Relaxed structures from a DFT study of O on C's site at the Si core of the 30° Shockley partial in SiC (F-43m)

They can include metastable forms and reference structures, such as a clean host or a free molecule. Learned potentials proposed many of the starting structures, and made any amorphous part.

The defect in the dipole's cell (C287OSi288, charge +2), relaxed in r2SCAN:
576
Lattice="16.4965 -15.1155 0.7512 15.6266 15.1155 -0.6638 0 0 12.3218" pbc="T T T"
C 9.609 7.225 -0.271
Si 20.336 5.359 -0.173
C 20.322 7.231 -0.175
Si 11.407 7.848 -0.188
Si 22.092 7.867 -0.232
C 11.423 9.747 -0.167
C 16.854 2.2 -0.056
Si 13.271 2.825 -0.091
C 13.223 4.711 -0.142
C 18.572 4.719 -0.127
Si 15.002 5.339 -0.123
C 14.986 7.225 -0.133
Si 16.766 7.853 -0.13
C 16.771 9.738 -0.105
Si 13.224 10.369 -0.108
Si 18.549 10.364 -0.125
C 18.568 12.248 -0.073
Si 11.668 0.3 0.041
Si 16.933 0.317 0.032
C 13.266 12.261 -0.039
Si 15.07 12.898 -0.02
C 9.975 -0.363 0.115
Si 9.989 -2.251 0.229
Si 20.644 -2.185 0.173
C 22.52 -5.338 0.325
Si 8.254 -4.812 0.364
Si 24.318 -4.729 0.396
C 8.274 -2.993 0.359
C 24.32 -2.737 0.36
C 6.464 -5.388 0.451
Si 4.706 -2.233 0.546
Si 26.168 -2.177 0.659
C 4.734 -0.337 0.657
Si 3.047 0.318 0.743
C 31.678 -0.321 0.841
C 26.259 -0.285 0.934
Si 29.93 0.321 0.89
C 3.235 2.21 0.913
Si 5.057 2.816 0.975
Si 26.531 2.902 1.124
C 5.097 4.711 1.06
C 24.739 2.347 1.243
C 26.542 4.766 1.164
Si 6.903 5.307 1.192
Si 8.712 7.849 1.246
C 7.368 -0.502 1.258
C 8.785 2.144 1.318
C 10.525 4.7 1.33
Si 22.994 5.401 1.281
C 22.984 7.261 1.292
O 23.043 -0.076 1.413
Si 10.565 2.806 1.385
Si 21.253 2.872 1.392
C 15.903 4.713 1.426
C 21.235 4.739 1.361
Si 12.313 5.332 1.382
Si 17.674 5.345 1.414
C 12.304 7.225 1.366
C 17.657 7.226 1.406
Si 14.093 7.851 1.405
Si 19.431 7.856 1.377
C 14.105 9.742 1.432
C 19.43 9.733 1.397
Si 15.894 10.37 1.446
Si 19.589 0.337 1.549
C 14.181 2.196 1.473
C 19.514 2.212 1.461
Si 15.947 2.83 1.472
C 15.932 12.26 1.507
Si 17.721 12.895 1.495
C 12.527 -0.324 1.62
C 17.852 -0.314 1.584
Si 9.001 0.267 1.571
Si 14.279 0.312 1.583
Si 24.736 0.562 1.586
C 14.399 -12.901 1.689
Si 16.187 -12.27 1.669
C 16.231 -10.38 1.73
Si 18.018 -9.756 1.743
Si 16.222 -4.718 1.74
C 16.181 -2.831 1.691
Si 12.61 -2.208 1.707
Si 17.944 -2.199 1.688
Si 12.693 -9.733 1.776
C 12.691 -7.855 1.795
C 18.034 -7.861 1.767
Si 14.467 -7.229 1.765
Si 19.82 -7.247 1.804
C 14.45 -5.345 1.753
C 19.815 -5.341 1.787
Si 21.599 -4.752 1.842
Si 10.889 -4.731 1.815
C 10.857 -2.851 1.78
C 21.584 -2.8 1.783
Si 7.359 -2.302 1.84
C 23.415 -7.892 1.923
Si 9.137 -7.241 1.894
C 9.126 -5.377 1.907
Si 23.389 -2.479 1.879
C 25.223 -5.344 1.974
Si 5.576 -4.76 2.007
C 5.589 -2.891 2.036
Si 27.035 -4.737 2.115
Si 5.797 0.272 2.114
C 27.065 -2.836 2.189
Si 28.892 -2.219 2.26
C 2.186 -0.326 2.276
Si 0.441 0.316 2.324
C 29.017 -0.323 2.404
Si 27.299 0.333 2.502
C 5.988 2.152 2.505
C 27.372 2.227 2.638
Si 25.664 5.393 2.728
Si 7.816 2.739 2.782
Si 23.89 2.967 2.821
C 7.813 4.66 2.769
C 23.877 4.804 2.809
Si 9.607 5.311 2.844
C 9.609 7.222 2.814
Si 22.094 7.874 2.849
C 22.163 2.23 2.925
C 13.219 4.707 2.94
Si 20.338 5.36 2.911
C 14.986 7.225 2.948
C 20.323 7.234 2.906
Si 11.406 7.848 2.894
C 11.42 9.749 2.916
C 11.483 2.183 2.968
C 16.856 2.2 3.024
Si 13.264 2.819 2.992
Si 18.61 2.841 2.998
C 18.574 4.719 2.953
Si 15 5.337 2.959
Si 16.768 7.854 2.951
C 16.777 9.742 2.975
Si 13.22 10.37 2.975
Si 18.559 10.37 2.956
C 13.258 12.264 3.045
C 18.599 12.26 3.006
C 15.195 -0.319 3.128
C 20.505 -0.311 3.098
Si 11.585 0.302 3.134
Si 16.941 0.317 3.109
Si 22.183 0.391 3.104
Si 15.06 12.898 3.062
C 17.057 -12.904 3.199
Si 13.533 -12.261 3.248
Si 18.855 -12.277 3.212
C 13.515 -2.839 3.246
Si 15.272 -2.204 3.218
C 9.792 -0.343 3.216
C 13.565 -10.375 3.3
C 18.903 -10.385 3.284
Si 20.7 -9.772 3.341
Si 15.348 -9.748 3.279
C 15.355 -7.859 3.301
Si 11.804 -7.231 3.348
Si 17.136 -7.235 3.304
C 11.788 -5.356 3.34
C 17.124 -5.344 3.29
Si 13.554 -4.721 3.294
Si 18.9 -4.721 3.313
C 18.865 -2.829 3.253
Si 9.945 -2.219 3.314
Si 20.629 -2.199 3.291
C 10.033 -7.864 3.407
C 20.72 -7.87 3.359
Si 22.514 -7.263 3.439
C 22.523 -5.344 3.41
C 6.456 -5.371 3.532
Si 8.218 -4.732 3.451
Si 24.328 -4.749 3.496
C 8.18 -2.816 3.451
C 24.343 -2.789 3.452
Si 4.768 -2.242 3.622
Si 26.207 -2.193 3.738
C 4.945 -0.349 3.714
Si 3.146 0.302 3.805
C 31.648 -0.322 3.925
Si 24.755 0.512 3.945
C 26.397 -0.318 4.031
Si 29.904 0.321 3.984
C 3.259 2.197 3.987
Si 5.072 2.805 4.048
C 5.103 4.706 4.133
Si 26.537 2.904 4.216
C 26.547 4.769 4.246
C 24.773 2.325 4.323
Si 6.906 5.307 4.27
Si 8.711 7.852 4.331
C 8.751 2.125 4.418
C 10.518 4.69 4.414
C 21.235 4.732 4.439
Si 22.993 5.399 4.371
C 12.302 7.222 4.447
C 22.983 7.259 4.372
C 19.512 2.207 4.541
Si 10.551 2.792 4.473
Si 21.257 2.861 4.49
C 15.903 4.712 4.506
Si 12.31 5.327 4.464
Si 17.674 5.344 4.495
C 17.657 7.224 4.486
Si 14.092 7.849 4.485
Si 19.43 7.854 4.458
C 14.105 9.741 4.511
C 19.428 9.73 4.482
Si 15.894 10.37 4.525
C 23.178 -0.292 4.566
Si 14.283 0.31 4.645
Si 19.583 0.328 4.647
C 14.183 2.195 4.551
Si 15.949 2.828 4.552
C 15.933 12.26 4.582
Si 17.723 12.897 4.566
C 12.535 -0.328 4.668
C 17.844 -0.318 4.664
C 14.389 -12.901 4.77
Si 16.18 -12.27 4.751
C 16.227 -10.38 4.81
Si 18.015 -9.754 4.824
C 18.031 -7.862 4.847
Si 14.466 -7.23 4.847
C 14.448 -5.346 4.836
Si 16.219 -4.72 4.823
C 10.858 -2.857 4.835
C 16.176 -2.833 4.772
Si 12.61 -2.212 4.774
Si 17.938 -2.204 4.772
Si 8.929 0.26 4.823
Si 12.694 -9.732 4.859
C 12.692 -7.854 4.878
Si 19.818 -7.243 4.886
C 19.815 -5.345 4.867
Si 10.89 -4.736 4.882
Si 21.598 -4.721 4.924
C 21.572 -2.818 4.855
Si 23.349 -2.163 4.903
C 23.417 -7.893 5.004
Si 9.137 -7.245 4.955
C 9.127 -5.381 4.953
C 25.224 -5.344 5.063
Si 5.573 -4.766 5.099
C 5.577 -2.9 5.149
Si 7.337 -2.295 5.102
Si 27.032 -4.735 5.203
C 27.061 -2.837 5.285
C 2.198 -0.323 5.319
Si 28.884 -2.21 5.351
Si 0.448 0.316 5.38
Si 5.72 0.289 5.367
C 28.995 -0.315 5.511
Si 27.246 0.342 5.601
C 5.955 2.177 5.604
C 7.34 -0.489 5.682
C 27.371 2.231 5.725
Si 25.658 5.393 5.808
Si 7.797 2.754 5.873
Si 23.895 2.908 5.887
C 7.807 4.669 5.851
C 23.882 4.775 5.883
Si 9.605 5.315 5.927
C 9.609 7.225 5.895
Si 22.092 7.865 5.93
C 11.5 2.185 6.046
C 22.16 2.222 6.008
C 13.223 4.711 6.02
C 18.573 4.715 6.034
Si 15.002 5.339 6.039
Si 20.338 5.353 5.991
C 14.986 7.225 6.029
C 20.322 7.227 5.985
Si 11.406 7.849 5.975
Si 16.766 7.853 6.031
C 11.423 9.747 5.997
Si 18.548 10.365 6.036
Si 22.241 0.346 6.111
C 16.854 2.197 6.105
Si 13.271 2.825 6.07
Si 18.611 2.836 6.081
C 16.77 9.738 6.056
Si 13.222 10.37 6.055
C 18.568 12.248 6.088
C 13.266 12.262 6.124
Si 15.069 12.899 6.141
C 15.179 -0.319 6.211
C 20.5 -0.308 6.181
Si 11.668 0.3 6.203
Si 16.935 0.314 6.193
C 17.059 -12.904 6.273
Si 13.528 -12.262 6.333
Si 18.859 -12.278 6.286
C 13.504 -2.835 6.327
C 18.857 -2.832 6.332
Si 15.265 -2.204 6.299
C 9.976 -0.363 6.277
C 13.566 -10.376 6.382
C 18.905 -10.385 6.358
Si 20.702 -9.773 6.417
Si 15.347 -9.749 6.361
C 15.355 -7.861 6.382
C 20.721 -7.871 6.437
Si 11.799 -7.228 6.429
Si 17.135 -7.236 6.384
C 11.778 -5.35 6.421
C 17.123 -5.347 6.37
Si 13.548 -4.719 6.375
Si 18.899 -4.723 6.39
Si 9.989 -2.252 6.39
Si 20.624 -2.194 6.352
C 10.024 -7.852 6.487
Si 22.514 -7.252 6.517
C 22.52 -5.337 6.486
Si 8.254 -4.813 6.525
C 8.274 -2.994 6.52
C 24.32 -2.761 6.501
C 6.463 -5.39 6.612
Si 24.313 -4.692 6.561
Si 4.706 -2.233 6.707
Si 26.153 -2.173 6.818
C 4.734 -0.337 6.818
Si 3.047 0.318 6.903
C 31.678 -0.321 7.001
C 26.298 -0.284 7.109
Si 29.928 0.32 7.053
C 3.235 2.21 7.074
Si 5.057 2.817 7.136
C 5.097 4.712 7.221
Si 26.524 2.901 7.293
C 26.545 4.768 7.326
C 7.368 -0.502 7.419
C 24.75 2.348 7.41
Si 6.903 5.312 7.353
Si 22.995 5.394 7.441
Si 8.707 7.867 7.407
C 8.785 2.144 7.479
Si 10.565 2.807 7.547
C 10.525 4.701 7.492
C 21.237 4.73 7.52
Si 12.313 5.332 7.544
C 12.304 7.226 7.528
C 22.984 7.257 7.451
Si 19.431 7.855 7.536
C 23.09 -0.31 7.649
C 14.182 2.195 7.634
C 19.517 2.206 7.623
Si 15.948 2.828 7.633
Si 21.267 2.853 7.556
C 15.903 4.712 7.587
Si 17.674 5.344 7.575
C 17.657 7.225 7.566
Si 14.093 7.852 7.566
C 14.105 9.743 7.594
C 19.43 9.733 7.557
Si 15.893 10.371 7.607
C 17.848 -0.318 7.746
Si 9.001 0.267 7.732
Si 14.281 0.311 7.745
Si 19.594 0.325 7.713
Si 24.73 0.533 7.75
C 15.931 12.261 7.669
Si 17.72 12.896 7.656
C 14.398 -12.901 7.849
Si 16.185 -12.271 7.83
Si 17.939 -2.203 7.848
C 12.529 -0.325 7.781
C 16.23 -10.381 7.89
Si 18.017 -9.757 7.903
Si 12.692 -9.733 7.938
C 18.032 -7.864 7.927
Si 14.466 -7.23 7.926
C 14.448 -5.346 7.914
C 19.811 -5.348 7.946
Si 16.219 -4.72 7.901
C 10.858 -2.852 7.941
C 16.175 -2.834 7.851
C 21.557 -2.824 7.93
Si 12.611 -2.209 7.868
C 12.691 -7.855 7.956
Si 19.818 -7.243 7.964
Si 10.889 -4.732 7.976
Si 21.594 -4.719 7.996
Si 7.359 -2.302 8.001
Si 23.33 -2.161 7.954
C 23.415 -7.888 8.084
Si 9.137 -7.243 8.054
C 9.126 -5.378 8.068
C 25.219 -5.328 8.133
Si 5.576 -4.761 8.167
C 5.589 -2.891 8.197
Si 27.028 -4.728 8.276
Si 5.797 0.273 8.274
C 27.062 -2.832 8.351
Si 28.886 -2.215 8.423
C 2.186 -0.325 8.437
Si 0.441 0.316 8.485
C 29.028 -0.321 8.572
Si 27.303 0.33 8.657
C 5.988 2.153 8.666
C 27.376 2.228 8.801
Si 7.816 2.74 8.942
C 7.813 4.662 8.929
Si 25.664 5.394 8.888
Si 23.892 2.961 8.976
C 23.878 4.806 8.97
Si 9.606 5.316 9.005
C 9.608 7.229 8.973
Si 22.095 7.874 9.008
C 11.484 2.183 9.128
C 22.165 2.232 9.098
C 13.22 4.707 9.1
C 18.574 4.719 9.113
Si 15.001 5.337 9.119
Si 20.339 5.361 9.066
C 14.987 7.225 9.109
C 20.324 7.235 9.064
Si 11.405 7.852 9.055
Si 16.768 7.854 9.111
C 16.777 9.742 9.136
C 11.419 9.753 9.077
Si 13.218 10.371 9.136
Si 18.559 10.37 9.116
Si 22.222 0.348 9.194
C 16.857 2.199 9.185
Si 13.265 2.819 9.152
Si 18.613 2.839 9.155
C 13.256 12.265 9.207
C 18.599 12.26 9.167
Si 15.059 12.899 9.224
C 15.197 -0.319 9.292
C 20.495 -0.308 9.283
Si 11.585 0.302 9.295
Si 16.945 0.316 9.272
C 17.057 -12.904 9.36
Si 13.531 -12.261 9.409
Si 18.855 -12.276 9.373
C 18.904 -10.384 9.445
Si 15.348 -9.747 9.44
C 13.515 -2.839 9.408
C 18.857 -2.831 9.414
Si 15.273 -2.204 9.38
Si 20.625 -2.195 9.425
C 9.792 -0.343 9.377
C 13.567 -10.374 9.462
Si 20.701 -9.767 9.501
C 15.356 -7.859 9.462
C 20.721 -7.866 9.519
Si 11.805 -7.231 9.509
Si 17.136 -7.235 9.463
C 11.788 -5.355 9.501
C 17.123 -5.346 9.451
Si 13.554 -4.721 9.455
Si 18.9 -4.722 9.467
Si 9.945 -2.218 9.474
C 10.034 -7.862 9.568
Si 22.515 -7.246 9.595
C 22.522 -5.33 9.565
Si 8.219 -4.732 9.612
Si 24.314 -4.679 9.632
C 8.181 -2.816 9.612
C 24.328 -2.742 9.587
C 6.456 -5.371 9.692
Si 4.768 -2.242 9.783
Si 26.182 -2.182 9.891
C 4.945 -0.349 9.874
Si 3.146 0.303 9.966
C 31.651 -0.322 10.089
Si 29.907 0.321 10.144
Si 24.783 0.542 10.112
C 3.259 2.198 10.148
C 26.417 -0.314 10.199
Si 5.072 2.806 10.208
C 5.103 4.707 10.293
Si 26.542 2.913 10.374
C 26.552 4.776 10.407
Si 6.906 5.31 10.429
C 24.782 2.351 10.495
Si 22.993 5.405 10.526
C 22.984 7.263 10.533
Si 8.708 7.862 10.486
C 8.751 2.125 10.578
Si 10.551 2.793 10.633
Si 21.256 2.876 10.624
C 10.518 4.691 10.573
C 21.233 4.744 10.599
Si 12.31 5.327 10.623
C 12.302 7.222 10.606
C 17.657 7.225 10.647
Si 14.093 7.849 10.645
Si 19.43 7.854 10.617
C 19.428 9.731 10.642
C 14.184 2.196 10.711
C 19.514 2.212 10.704
Si 15.949 2.829 10.712
C 15.904 4.712 10.666
Si 17.675 5.345 10.654
C 14.105 9.741 10.671
Si 15.894 10.37 10.685
C 15.934 12.26 10.743
Si 17.723 12.896 10.727
C 12.535 -0.327 10.829
C 17.85 -0.315 10.837
C 23.212 -0.261 10.799
Si 14.283 0.311 10.806
Si 19.589 0.333 10.794
C 14.391 -12.901 10.932
Si 16.181 -12.269 10.911
C 16.18 -2.831 10.937
Si 12.611 -2.211 10.935
Si 17.943 -2.201 10.931
C 16.228 -10.379 10.972
Si 18.016 -9.753 10.984
Si 12.698 -9.728 11.018
C 12.694 -7.851 11.039
C 18.033 -7.86 11.008
Si 14.468 -7.227 11.008
Si 19.82 -7.24 11.044
C 14.45 -5.344 10.998
C 19.817 -5.341 11.027
Si 10.891 -4.734 11.043
Si 16.222 -4.718 10.983
C 10.859 -2.856 10.997
C 21.577 -2.81 11.01
Si 23.349 -2.139 11.039
Si 8.929 0.26 10.984
Si 9.138 -7.242 11.115
C 9.127 -5.379 11.114
Si 21.601 -4.713 11.071
C 23.416 -7.888 11.162
C 25.219 -5.326 11.21
Si 5.573 -4.765 11.259
C 5.577 -2.9 11.309
Si 7.337 -2.295 11.262
Si 27.03 -4.728 11.361
C 27.054 -2.831 11.446
Si 28.881 -2.209 11.511
C 2.199 -0.323 11.481
Si 0.45 0.316 11.542
Si 5.72 0.289 11.527
C 28.997 -0.314 11.678
Si 27.25 0.345 11.747
C 7.34 -0.489 11.843
C 5.955 2.177 11.764
C 27.375 2.232 11.887
Si 7.797 2.754 12.033
Si 23.901 2.934 12.034
C 7.807 4.669 12.011
C 23.882 4.79 12.046
Si 25.661 5.4 11.966
Si 9.605 5.314 12.085
Si 22.215 0.435 12.19
C 11.5 2.185 12.206
C 22.156 2.266 12.165
Si 18.609 2.841 12.236
C 17.06 -12.904 12.434
Si 18.86 -12.278 12.447
C 15.179 -0.318 12.373
C 20.537 -0.295 12.365
Si 13.532 -12.261 12.493
C 13.567 -10.374 12.543
C 18.906 -10.385 12.519
Si 15.349 -9.747 12.522
C 15.358 -7.858 12.543
Si 17.138 -7.233 12.544
C 17.129 -5.342 12.532
Si 13.549 -4.718 12.536
Si 18.905 -4.717 12.546
C 13.505 -2.834 12.489
C 18.876 -2.822 12.498
Si 15.267 -2.202 12.46
Si 20.702 -9.774 12.577
C 20.721 -7.87 12.598
C 10.025 -7.848 12.649
Si 11.801 -7.226 12.589
C 11.78 -5.348 12.583
Si 22.515 -7.261 12.675
